Relaxed structures: amorphous La58Ti8Te34 oxide

A learned potential made each cell by melting and quenching, and DFT then relaxed it at 0 K.

A cell of the glass, with its volume free (La22O65Te13Ti3), relaxed in r2SCAN+rVV10:
103
Lattice="11.9461 0 0 0 11.9461 0 0 0 11.9461" pbc="T T T"
La 7.491 0.814 0.394
O 6.976 3.202 0.429
Te 0.843 0.705 0.549
O 11.162 7.68 0.512
O 5.147 8.46 0.523
O 8.257 8.612 0.609
O 4.765 0.66 0.653
O 5.512 5.414 0.975
O 9.036 5.736 1.048
Te 4.744 10.677 0.991
La 1.45 8.687 1.096
O 11.625 1.986 1.207
O 9.589 11.275 1.19
Te 10.608 6.434 1.828
O 2.562 4.348 1.919
O 1.877 0.478 2.114
La 3.791 2.255 2.348
O 6.748 11.421 2.25
O 1.47 6.674 2.398
O 8.215 1.956 2.493
La 7.59 4.242 2.453
La 4.682 7.259 2.478
O 3.122 9.048 2.622
La 8.569 9.965 2.745
O 9.854 7.73 2.946
O 0.192 9.696 3.005
La 10.247 1.426 3.12
O 5.729 3.04 3.354
Te 1.88 5.088 3.537
O 6.289 5.923 3.565
O 6.485 8.68 3.634
O 9.884 3.906 3.782
La 6.611 0.971 4.138
La 2.567 10.826 4.058
O 4.203 0.618 4.178
O 2.995 3.447 4.339
O 3.3 6.131 4.276
O 8.798 11.81 4.296
Te 11.823 8.426 4.377
Te 7.194 7.39 4.815
La 5.216 4.546 5.213
O 10.42 9.339 5.25
O 11.021 1.402 5.434
O 1.347 9.1 5.382
O 7.732 4.35 5.453
Te 9.605 4.315 5.615
O 10.057 6.115 5.656
O 1.766 0.335 5.813
O 5.538 7.03 5.761
O 3.873 9.871 5.98
O 5.78 2.238 6.207
La 3.498 1.902 6.311
O 7.62 8.561 6.394
La 9.766 11.425 6.355
La 2.979 7.648 6.464
Ti 0.412 1.156 6.643
O 3.114 4.664 6.816
Te 5.16 10.64 7.101
Te 1.103 4.636 7.199
O 0.965 6.602 7.269
La 9.796 7.869 7.378
O 1.311 2.534 7.46
O 8.146 0.717 7.684
O 11.623 0.063 7.839
O 5.705 4.843 7.823
O 4.115 0.004 7.951
O 11.755 9.194 8.027
La 6.381 7.199 8.069
La 6.841 2.718 8.222
O 9.157 10.215 8.238
O 11.185 4.639 8.306
O 8.403 6.279 8.319
O 3.988 6.761 8.319
O 5.101 9.332 8.425
Ti 3.999 4.777 8.547
O 4.214 2.908 8.766
O 2.244 8.764 8.836
Te 1.047 10.265 8.885
O 1.807 4.75 9.01
Te 7.742 11.229 9.032
La 0.46 7.07 9.621
Te 10.961 3.46 9.779
O 10.228 7.627 9.822
O 9.118 3.678 9.877
O 6.343 1.365 10.024
O 7.792 9.359 10.077
La 4.132 1.07 10.302
O 4.058 5.327 10.424
La 3.927 7.943 10.371
O 8.834 11.866 10.421
O 6.503 7.129 10.54
La 8.773 6.08 10.562
O 0.39 9.75 10.623
O 11.517 4.809 10.984
La 9.932 9.775 11.186
Te 5.705 4.315 11.424
O 2.045 7.014 11.38
O 1.944 1.897 11.541
Ti 6.838 8.723 11.508
La 2.147 4.529 11.555
O 6.123 10.604 11.578
O 3.295 10.361 11.659
O 4.254 3.161 11.832

A cell of the glass, with its volume free (La22O65Te13Ti3), relaxed in r2SCAN+rVV10:
103
Lattice="11.8318 0 0 0 11.8318 0 0 0 11.8318" pbc="T T T"
Te 8.446 6.652 0.12
O 0.358 7.489 0.162
O 6.946 11.617 0.161
O 9.781 0.599 0.31
O 2.263 3.264 0.336
O 10.966 3.252 0.613
O 4.357 4.676 0.629
O 7.751 4.966 0.55
La 6.002 9.21 0.625
O 8.565 9.704 1.133
O 3.737 7.829 1.306
O 4.319 10.723 1.397
O 6.997 7.241 1.535
La 0.379 1.686 1.611
O 9.622 7.003 1.603
La 11.101 9.01 1.566
O 1.176 11.04 1.633
La 5.597 0.953 1.778
O 1.537 5.251 1.821
O 7.599 2.635 1.984
Ti 2.901 3.967 2.024
La 6.103 4.836 2.271
O 4.65 2.894 2.549
Te 10.562 5.329 2.788
O 2.104 2.688 3.062
La 2.27 6.963 3.093
O 5.867 9.462 3.257
Te 4.062 10.052 3.312
O 3.723 5.14 3.373
O 0.981 9.074 3.354
O 11.327 0.107 3.453
O 7.28 0.374 3.455
O 11.605 6.706 3.479
La 8.011 8.159 3.624
Te 1.145 10.971 3.608
Te 8.164 2.008 3.747
O 9.008 5.575 3.805
O 10.034 9.103 3.92
O 4.51 11.81 3.867
O 11.369 3.951 4.006
O 6.413 6.214 4.267
O 6.866 3.158 4.525
La 3.836 2.906 4.751
O 3.933 9.527 5.369
O 0.402 10.441 5.426
La 9.878 11.137 5.358
O 2.077 7.251 5.455
La 11.56 8.016 5.518
Te 5.062 6.568 5.647
O 7.803 9.647 5.609
La 6.217 11.244 5.595
O 8.101 0.909 5.805
Te 11.797 3.566 5.842
La 7.874 5.01 5.838
O 1.951 3.861 5.878
O 4.782 4.769 6.163
O 9.214 7.057 6.316
O 3.191 1.037 6.363
O 9.769 3.804 6.439
O 0.007 5.305 6.649
Ti 2.86 8.48 6.62
O 6.477 6.799 6.845
O 10.208 9.475 7.075
O 10.717 0.488 7.434
O 1.235 8.737 7.424
La 1.372 11.323 7.354
Te 8.693 8.456 7.516
O 3.758 7.189 7.553
La 8.895 1.961 7.748
La 2.234 5.418 7.751
Te 3.109 2.134 7.946
O 6 2.542 7.92
O 3.536 9.912 7.979
O 6.149 10.935 8.004
O 1.265 1.906 8.236
O 7.842 4.462 8.435
La 10.247 5.295 8.604
Te 5.174 9.451 8.741
Te 5.983 4.218 8.803
O 9.748 7.651 8.927
O 3.596 0.771 9.116
O 0.646 6.01 9.327
O 10.392 3.143 9.462
O 0.952 10.839 9.493
O 3.346 4.051 9.667
O 8.279 1.295 9.843
La 0.179 8.571 9.828
La 6.013 0.806 9.901
La 11.331 0.907 9.881
O 5.015 10.371 10.381
O 6.033 3.378 10.501
O 2.574 8.796 10.692
O 5.117 7.59 10.784
O 9.858 5.541 11.052
Ti 3.892 3.352 11.268
O 10.684 10.008 11.26
La 2.647 11.268 11.251
O 1.08 1.022 11.399
Te 3.374 7.237 11.376
La 8.907 3.012 11.492
Te 8.849 10.911 11.486
O 4.403 1.556 11.599
La 0.416 5.1 11.57

A cell of the glass, with its volume free (La22O65Te13Ti3), relaxed in r2SCAN+rVV10:
103
Lattice="11.9809 0 0 0 11.9809 0 0 0 11.9809" pbc="T T T"
La 4.318 1.253 0.134
O 7.746 2.207 0.182
La 9.931 10.235 0.179
O 11.688 4.905 0.327
Te 4.661 9.353 0.455
O 0.143 10.031 0.502
O 5.232 7.576 0.592
O 2.294 0.319 0.692
La 9.641 3.304 1.028
O 9.822 0.284 1.435
O 1.005 7.225 1.624
O 3.346 2.857 1.659
La 6.605 5.952 1.679
O 8.686 8.518 1.716
La 10.49 6.687 1.826
O 11.51 2.198 2.105
O 5.916 2.442 2.1
O 4.386 5.215 2.214
La 7.242 0.44 2.344
La 1.236 9.553 2.384
O 4.69 11.905 2.44
O 8.904 5.009 2.506
La 1.763 1.433 2.571
O 3.705 9.111 2.608
O 6.56 10.03 2.747
Ti 4.732 3.497 2.886
O 8.813 2.165 2.984
Te 10.436 0.812 3.173
La 2.256 5.932 3.2
O 0.071 11.59 3.185
Te 7.923 8.91 3.414
O 6.912 7.336 3.535
O 10.978 8.385 3.494
Te 4.36 10.52 3.679
O 9.01 11.395 3.716
O 11.781 5.713 3.852
O 1.317 3.59 3.969
O 6.099 4.448 4.002
O 2.554 11.187 3.982
O 1.545 7.917 4.392
O 3.878 2.947 4.509
La 8.23 3.851 4.501
O 6.557 0.418 4.905
Te 11.445 4.137 4.853
Te 11.784 7.82 5.097
O 2.921 5.335 5.39
Te 4.896 0.931 5.617
Ti 2.353 3.42 5.577
La 0.633 11.758 5.65
O 11.842 9.572 5.786
O 9.999 5.023 5.866
O 6.727 9.609 5.889
O 8.704 1.904 6.049
La 8.579 11.384 6.033
O 1.965 1.657 6.114
La 5.168 4.732 6.235
O 0.585 4.246 6.375
O 5.626 2.263 6.761
O 7.423 4.175 6.889
Te 7.436 8.212 6.89
O 9.141 8.996 7
Te 2.757 9.295 7.088
O 10.768 11.734 7.073
O 4.421 11.843 7.126
O 3.18 3.666 7.331
Ti 7.604 2.202 7.396
O 1.491 7.909 7.381
O 1.646 10.731 7.667
O 4.503 6.28 7.786
O 7.485 0.369 7.907
La 2.201 5.699 7.925
La 9.248 4.952 8.174
La 11.246 9.392 8.266
La 2.904 1.607 8.504
O 6.777 8.814 8.513
O 3.808 9.129 8.594
O 8.739 2.733 8.748
La 10.65 1.073 8.961
La 5.565 10.955 8.999
O 10.212 6.994 9.225
O 7.673 6.237 9.383
O 0.896 1.243 9.463
O 0.501 4.79 9.589
La 5.349 7.114 9.737
O 0.79 9.021 9.838
O 10.634 11.01 9.999
O 3.655 0.04 10.103
O 6.087 1.124 10.243
O 3.066 6.057 10.302
O 3.537 3.135 10.597
Te 8.906 7.29 10.609
O 10.69 2.892 10.741
O 5.391 9.342 10.679
Te 7.855 0.968 10.787
La 1.504 11.066 10.764
Te 0.402 3.64 11.064
La 0.974 7.416 11.286
O 5.405 5.062 11.447
Te 3.588 4.73 11.635
O 10.558 7.832 11.708
O 8.712 5.908 11.909
O 7.522 11.447 11.892
O 2.841 9.092 11.959

A cell of the glass, with its volume free (La22O65Te13Ti3), relaxed in r2SCAN+rVV10:
103
Lattice="11.9695 0 0 0 11.9695 0 0 0 11.9695" pbc="T T T"
O 2.491 9.116 0.087
O 0.822 11.511 0.289
O 3.051 6.305 0.499
Te 8.178 11.193 0.564
O 5.633 11.295 0.754
O 10.018 11.515 0.846
O 2.622 3.026 0.941
La 11.406 9.487 0.944
La 3.269 11.379 1.07
O 9.621 3.255 1.221
O 6.508 3.365 1.179
La 1.048 4.965 1.175
La 9.313 5.825 1.192
La 5.339 5.223 1.335
O 7.552 0.807 1.422
O 7.134 6.771 1.391
Te 2.857 7.912 1.502
O 1.063 7.568 1.907
O 10.062 7.915 1.875
La 11.419 1.32 2.056
O 7.884 10.488 2.505
Ti 6.027 11.636 2.6
O 4.454 0.747 2.675
O 0.671 3.21 2.743
La 8.022 2.721 2.884
O 1.536 0.474 3.034
O 11.445 5.571 2.969
O 2.586 10.038 3.01
O 2.956 5.002 3.199
O 5.394 10.064 3.249
La 7.094 8.236 3.313
O 11.636 10.357 3.252
La 2.933 2.425 3.358
O 8.274 5.195 3.445
O 5.036 6.731 3.414
O 9.786 1.264 3.654
O 5.254 3.847 3.684
O 6.868 0.745 3.982
La 11.283 7.848 4.02
Te 1.273 10.742 4.184
Te 0.23 4.578 4.456
Te 4.38 5.322 4.511
O 8.963 8.057 4.737
La 8.842 11.586 4.686
O 1.373 8.854 4.942
O 10.549 3.856 4.969
La 4.155 9.392 5.171
Te 8.35 5.076 5.326
O 7.906 3.227 5.502
O 0.078 6.22 5.53
O 6.575 5.69 5.607
O 6.314 8.747 5.596
O 3.561 2.834 5.794
La 5.919 1.579 5.954
O 10.845 9.1 6.144
O 4.329 11.698 6.385
O 0.882 2.957 6.498
O 3.922 7.488 6.483
Te 8.985 8.945 6.533
O 7.476 0.087 6.582
O 10.312 0.22 6.743
La 10.541 2.5 6.968
La 1.643 7.27 7.046
O 2.529 9.885 7.179
Te 2.518 3.064 7.365
La 6.064 7.273 7.361
O 8.71 7.306 7.41
O 1.873 0.523 7.616
La 11.929 10.734 7.634
O 2.585 4.941 7.659
Te 3.325 11.368 7.981
O 6.054 2.317 8.326
O 9.651 9.7 8.429
O 0.353 8.629 8.549
O 8.912 2.208 8.592
Te 7.172 3.809 8.601
O 5.726 5.109 8.598
O 11.784 5.992 8.617
La 8.534 11.867 8.56
O 11.461 3.175 9.164
La 10.258 7.582 9.376
O 2.641 7.675 9.406
O 6.591 8.363 9.442
Ti 0.079 4.727 9.832
O 1.585 10.633 9.761
O 11.026 11.956 9.759
La 3.796 5.776 9.867
Ti 1.407 8.819 10.071
O 7.438 3.635 10.455
Te 0.654 0.494 10.614
O 1.741 4.66 10.72
O 8.101 0.528 10.893
La 9.719 2.61 10.907
O 8.526 7.046 11.006
O 11.892 8.28 11.046
Te 2.858 2.706 11.077
O 4.447 3.724 11.054
O 5.572 6.549 11.216
O 10.961 5.088 11.261
Te 6.855 7.923 11.268
O 3.804 1.055 11.379
La 6.127 1.799 11.603
O 11.834 1.92 11.708

A cell of the glass, with its volume free (La22O63Te12Ti3), relaxed in r2SCAN+rVV10:
100
Lattice="11.6628 0 0 0 11.6628 0 0 0 11.6628" pbc="T T T"
O 1.015 7.926 0.078
O 10.005 5.607 0.231
O 3.088 10.392 0.173
O 7.454 6.152 0.569
O 2.904 2.962 0.684
Te 8.995 7.306 0.706
O 8.611 11.524 0.697
O 5.728 10.243 0.816
Te 10.548 0.327 0.884
O 0.851 0.928 0.914
O 7.701 8.755 0.984
La 5.492 7.794 1.241
La 0.625 3.329 1.281
Te 1.326 6.631 1.373
O 3.197 6.833 1.483
La 8.578 3.927 1.565
Te 4.312 11.198 1.581
O 10.112 1.955 1.809
La 4.435 4.234 2.209
O 6.58 3.248 2.542
O 10.706 11.063 2.515
O 3.652 9.698 2.611
La 7.843 10.48 2.704
O 1.008 7.703 2.93
O 5.659 11.515 3.119
O 11.181 4.592 3.171
O 8.124 6.287 3.24
O 2.319 4.561 3.259
O 5.277 6.24 3.35
O 0.948 2.183 3.458
O 6.45 8.661 3.498
La 1.183 10.078 3.497
Te 2.803 1.964 3.903
O 9.313 8.933 3.86
O 8.632 3.104 4.137
La 10.446 6.85 4.242
O 2.678 0.155 4.327
La 10.368 1.461 4.308
Te 6.734 2.555 4.382
Te 6.715 6.997 4.398
O 4.912 3.358 4.461
Ti 0.785 4.228 4.451
La 2.999 6.916 4.56
La 4.625 10.245 4.79
O 8.725 11.426 4.816
O 2.512 9.163 5.198
Ti 10.041 9.97 5.186
O 0.932 5.798 5.285
O 11.495 8.722 5.309
O 11.507 11.28 5.304
O 2.387 2.873 5.496
O 5.007 7.928 5.517
O 11.268 3.249 5.643
O 6.913 3.589 6.025
O 9.501 6.22 6.22
O 4.729 1.262 6.426
O 3.484 5.777 6.625
La 9.178 4.007 6.701
O 9.308 9.619 6.768
La 4.616 3.581 6.869
O 5.422 10.553 6.995
La 1.161 9.588 7.146
La 7.855 11.373 7.19
O 9.389 1.531 7.309
O 2.451 0.061 7.396
La 0.883 2.133 7.375
La 5.19 8.153 7.887
Te 4.28 0.125 7.967
Te 2.162 5.803 7.984
La 8.864 7.605 8.023
O 2.399 3.756 8.073
O 6.718 6.476 8.062
O 2.5 7.82 8.051
O 10.872 3.618 8.495
O 7.242 9.329 8.493
O 11.148 8.337 8.743
O 3.866 10.1 8.982
O 5.704 3.319 9.063
O 8.929 5.15 9.242
O 7.344 0.694 9.438
O 3.493 5.816 9.394
O 0.479 1.269 9.461
O 9.784 10.712 9.533
La 9.815 1.547 9.572
O 1.07 10.171 9.767
Te 10.67 4.898 9.994
La 6.579 5.397 10.048
Te 11.033 9.453 10.249
Ti 6.29 2.03 10.259
La 2.979 8.503 10.442
O 8.958 7.911 10.549
O 5.333 7.882 10.607
La 7.324 10.112 10.629
La 2.277 0.583 10.722
Te 3.252 4.039 10.665
O 4.894 1.256 11.031
O 10.558 3.335 11.113
O 7.423 3.107 11.245
O 1.651 4.932 11.171
O 4.688 4.904 11.585

A cell of the glass, with its volume free (La22O65Te13Ti3), relaxed in r2SCAN+rVV10:
103
Lattice="11.9355 0 0 0 11.9355 0 0 0 11.9355" pbc="T T T"
O 2.562 1.712 0.165
O 5.347 3.334 0.403
O 0.34 4.372 0.399
O 0.567 8.528 0.458
La 6.665 1.196 0.573
La 9.871 3.899 0.698
O 5.587 6.006 0.772
Te 10.259 0.57 0.853
La 1.636 6.496 0.924
Te 3.187 11.872 0.927
Ti 4.359 4.701 1.032
La 4.855 8.596 1.027
O 8.922 1.769 1.486
O 7.129 8.62 1.619
Te 11.046 8.804 1.623
O 4.509 0.916 1.82
O 7.424 4.185 1.993
O 10.64 6.966 1.969
La 1.44 2.634 2.079
La 8.045 6.55 2.08
O 1.788 0.023 2.2
O 3.992 10.324 2.294
O 11.238 1.77 2.38
O 3.149 4.475 2.391
O 8.115 11.462 2.64
O 3.148 7.484 2.701
O 6.621 1.924 2.985
O 9.87 4.618 3.047
O 0.198 8.774 3.311
O 0.752 5.021 3.389
Te 8.448 9.755 3.418
Te 6.253 3.824 3.462
La 2.379 9.499 3.76
La 5.646 11.864 3.798
La 8.918 1.91 3.889
O 6.478 5.9 3.857
Te 11.04 5.628 4.085
Te 0.023 0.142 4.184
La 3.043 5.823 4.362
O 1.244 1.571 4.524
O 8.639 7.38 4.466
O 6.94 9.876 4.542
O 9.689 10.303 4.788
O 7.451 3.534 4.875
O 3.661 11.168 5.004
O 4.625 1.776 5.206
O 10.703 1.033 5.324
O 7.553 0.743 5.434
O 0.764 10.816 5.446
Te 7.067 7.063 5.495
O 1.724 7.518 5.535
O 10.838 4.422 5.578
La 11.313 8.729 5.77
O 4.663 5.013 6.031
O 2.071 4.224 6.167
Te 3.645 0.624 6.313
La 0.139 2.715 6.488
O 7.709 5.762 6.658
La 8.258 10.902 6.755
O 7.98 8.458 6.864
La 6.758 2.314 6.95
Ti 3.653 4.05 7.098
O 5.174 11.817 7.119
O 11.126 7.088 7.46
O 10.605 10.384 7.519
La 1.351 6.274 7.593
Te 2.854 9.328 7.64
O 4.247 2.453 7.83
O 8.81 3.125 7.811
La 9.61 5.263 7.925
O 3.518 7.64 8.071
O 0.063 4.318 8.229
O 1.094 8.875 8.194
O 11.319 1.145 8.334
O 7.608 0.588 8.387
Te 0.066 11.309 8.404
O 3.186 4.872 8.658
Te 7.228 7.955 8.706
O 7.53 9.82 9.012
O 3.405 10.284 9.129
O 8.896 7.394 9.353
La 5.571 11.29 9.477
La 9.247 1.735 9.6
La 11.19 8.264 9.946
O 5.927 4.729 10.044
La 4.391 6.568 10.065
O 11.4 10.697 10.055
O 0.637 6.144 10.216
La 3.888 2.894 10.299
Te 0.392 4.238 10.284
O 10.438 4.228 10.267
O 5.388 1.311 10.457
O 6.226 8.141 10.531
O 7.898 2.997 11.23
O 8.794 0.024 11.5
O 10.9 1.812 11.541
Ti 6.877 4.486 11.554
O 3.224 4.887 11.582
La 7.935 9.669 11.558
O 3.231 7.638 11.662
O 9.932 8.52 11.844
O 5.97 10.842 11.833
O 8.301 5.575 11.88
